Relaxed crystal structures

Li2PaSe3 (Immm), relaxed in r2SCAN+rVV10:
{"group": "Immm", "cell": {"a": 4.101, "b": 5.675, "c": 11.801}, "sites": [["Li", "4i", 0, 0, 0.3388], ["Pa", "2a", 0, 0, 0], ["Se", "2d", 0.5, 0, 0.5], ["Se", "4j", 0.5, 0, 0.1678]]}

Ni2Se3S (R-3), relaxed in r2SCAN+rVV10:
{"group": "R-3", "cell": {"a": 8.393, "c": 10.25}, "sites": [["Ni", "3a", 0, 0, 0], ["Ni", "9e", 0.5, 0, 0], ["S", "6c", 0, 0, 0.3973], ["Se", "18f", 0.9095, 0.3205, 0.2044]]}

Ni2Se3S (R-3), no spin, relaxed in r2SCAN+rVV10:
{"group": "R-3", "cell": {"a": 8.284, "c": 10.01}, "sites": [["Ni", "3a", 0, 0, 0], ["Ni", "9e", 0.5, 0, 0], ["S", "6c", 0, 0, 0.395], ["Se", "18f", 0.9131, 0.3264, 0.2059]]}

Co2SiSe3 (P21), relaxed in r2SCAN+rVV10:
{"group": "P2_1", "cell": {"a": 5.685, "b": 5.68, "c": 5.704, "beta": 90.73}, "sites": [["Co", "2a", -0.0078, 0, 0.7516], ["Co", "2a", 0.5017, 0.5065, 0.7582], ["Si", "2a", 0.3853, 0.3808, 0.1253], ["Se", "2a", 0.6189, 0.6235, 0.3716], ["Se", "2a", 0.8723, 0.1232, 0.3665], ["Se", "2a", 0.1319, 0.8781, 0.123]]}

Rh2AsSe3 (P21), relaxed in r2SCAN+rVV10:
{"group": "P2_1", "cell": {"a": 5.985, "b": 5.986, "c": 5.994, "beta": 90.1}, "sites": [["Rh", "2a", -0.0066, 0, 0.7539], ["Rh", "2a", 0.502, 0.5048, 0.7573], ["As", "2a", 0.3834, 0.3823, 0.1287], ["Se", "2a", 0.6175, 0.6196, 0.3662], ["Se", "2a", 0.8732, 0.1256, 0.3734], ["Se", "2a", 0.1217, 0.8813, 0.1293]]}

Ni2CoSe3 (P63/mcm), relaxed in r2SCAN+rVV10:
{"group": "P6_3/mcm", "cell": {"a": 6.369, "c": 5.376}, "sites": [["Co", "2b", 0, 0, 0], ["Ni", "4d", "1/3", "2/3", 0], ["Se", "6g", 0.3334, 0, 0.25]]}

Fe2AsSe3 (C2/m), relaxed in r2SCAN+rVV10:
{"group": "C2/m", "cell": {"a": 9.676, "b": 6.97, "c": 5.793, "beta": 89.26}, "sites": [["Fe", "4g", 0, 0.2513, 0], ["Fe", "4i", 0.2505, 0, 0.5027], ["Se", "4i", 0.154, 0, 0.1308], ["As", "4i", 0.6464, 0, 0.1372], ["Se", "8j", 0.1057, 0.2501, 0.6309]]}

Fe2AsSe3 (C2/m), no spin, relaxed in r2SCAN+rVV10:
{"group": "C2/m", "cell": {"a": 9.682, "b": 6.847, "c": 5.774, "beta": 89.65}, "sites": [["Fe", "4g", 0, 0.2208, 0], ["Fe", "4i", 0.2571, 0, 0.5011], ["Se", "4i", 0.1646, 0, 0.132], ["As", "4i", 0.632, 0, 0.1338], ["Se", "8j", 0.1053, 0.2402, 0.6332]]}
